Relaxed structures: Si0.75Ge0.125Sn0.125/Si0.75Ge0.25 on Si0.65625Ge0.34375(001)

Each layer is strained to the substrate's lattice, and an alloy is one quasirandom cell.

Bulk Si0.75Ge0.125Sn0.125, strained in its (001) plane (4 Ge, 24 Si and 4 Sn atoms), relaxed in r2SCAN+rVV10:
32
Lattice="7.7881 0 0 0 7.7881 0 0 0 11.3113" pbc="T T T"
Sn 3.87 0.009 0.713
Si 3.856 3.869 0.719
Si 0.014 3.771 0.839
Si 0.02 0.143 0.855
Si 1.941 3.856 2.142
Si 5.832 3.892 2.097
Si 5.922 0.001 2.227
Si 1.865 0.035 2.275
Si 1.937 5.798 3.511
Si 5.86 5.802 3.513
Si 1.936 1.989 3.554
Ge 5.861 1.986 3.57
Si 3.851 2.063 4.845
Si 3.893 5.717 4.834
Si 0.058 1.966 4.965
Ge 0.013 5.815 4.968
Si 0.068 0.036 6.345
Sn 3.847 0.017 6.29
Si 0.029 3.851 6.347
Si 3.866 3.861 6.301
Si 5.843 3.782 7.594
Ge 5.948 0.127 7.731
Si 1.942 3.868 7.731
Si 1.863 0.016 7.869
Si 1.992 5.796 9.092
Sn 5.774 5.784 9.104
Si 1.916 1.985 9.202
Ge 5.879 2.029 9.214
Si 3.867 2.062 10.525
Si 3.758 5.711 10.588
Si 0.032 1.98 10.668
Sn 0.104 5.84 10.752

A superlattice of the two layers (17 Ge, 74 Si and 5 Sn atoms), relaxed in r2SCAN:
96
Lattice="7.7881 0 0 0 7.7881 0 0 0 33.3467" pbc="T T T"
Si 0.005 3.924 0.721
Si 3.897 3.894 0.738
Si 0.016 7.746 0.798
Sn 3.888 7.785 0.757
Si 1.923 3.903 2.081
Si 5.874 3.922 2.086
Si 5.953 7.75 2.232
Si 1.844 7.772 2.253
Si 1.903 1.993 3.476
Ge 5.906 1.983 3.529
Si 1.944 5.787 3.526
Si 5.863 5.794 3.542
Si 3.847 2.062 4.766
Si 3.895 5.71 4.85
Si 0.074 1.967 4.956
Ge 0.02 5.81 4.981
Si 0.075 0.039 6.345
Sn 3.844 0.038 6.27
Si 0.034 3.844 6.349
Si 3.865 3.835 6.279
Si 5.84 3.772 7.585
Ge 5.948 0.132 7.73
Si 1.948 3.86 7.727
Si 1.867 0.02 7.872
Si 1.992 5.791 9.091
Sn 5.772 5.776 9.101
Si 1.913 1.989 9.209
Ge 5.882 2.035 9.221
Si 3.865 2.065 10.526
Si 3.754 5.71 10.591
Si 0.033 1.997 10.683
Sn 0.105 5.823 10.77
Sn 3.864 0.013 12.021
Si 3.847 3.867 12.036
Si 0.019 0.15 12.159
Si 0.02 3.766 12.213
Si 5.798 3.891 13.436
Si 5.92 0.011 13.525
Si 1.971 3.847 13.515
Si 1.859 0.054 13.584
Si 1.945 5.836 14.828
Si 5.834 5.827 14.816
Si 1.955 1.962 14.938
Ge 5.819 1.972 14.901
Ge 7.784 5.819 16.237
Si 3.889 5.853 16.182
Si 3.865 1.944 16.292
Si 0.017 1.97 16.276
Si 7.785 0.019 17.617
Si 0.025 3.877 17.637
Si 3.86 3.923 17.572
Si 3.888 7.766 17.595
Si 5.826 0.014 18.953
Si 1.959 3.91 18.981
Ge 5.82 3.884 18.955
Si 1.954 7.777 18.965
Si 1.984 1.944 20.305
Si 5.797 1.926 20.326
Si 1.948 5.849 20.346
Ge 5.835 5.868 20.373
Ge 7.787 1.94 21.663
Si 3.888 1.961 21.703
Si 3.86 5.828 21.735
Si 0.03 5.852 21.717
Ge 3.89 0.008 23.107
Ge 0.024 3.909 23.098
Si 3.868 3.887 23.078
Ge 0.002 7.776 23.129
Si 1.955 0.027 24.5
Si 1.976 3.868 24.481
Ge 5.809 3.897 24.5
Si 5.831 7.787 24.519
Si 1.956 1.944 25.852
Si 5.833 1.923 25.88
Ge 1.959 5.845 25.858
Si 5.83 5.866 25.888
Si 0.012 1.934 27.201
Si 3.884 1.94 27.229
Si 7.773 5.854 27.231
Si 3.911 5.848 27.258
Si 0.026 3.885 28.524
Si 0.007 0.009 28.598
Si 3.889 0.006 28.603
Si 3.873 3.888 28.577
Si 5.838 0.028 29.944
Si 1.92 3.892 29.921
Ge 5.873 3.862 29.909
Si 1.952 -0.001 29.967
Si 5.842 1.937 31.32
Si 1.95 1.965 31.295
Si 1.93 5.82 31.301
Ge 5.863 5.85 31.322
Si 3.893 2.057 32.623
Si 3.867 5.727 32.632
Ge 0.007 1.928 32.73
Si 0.033 5.851 32.722
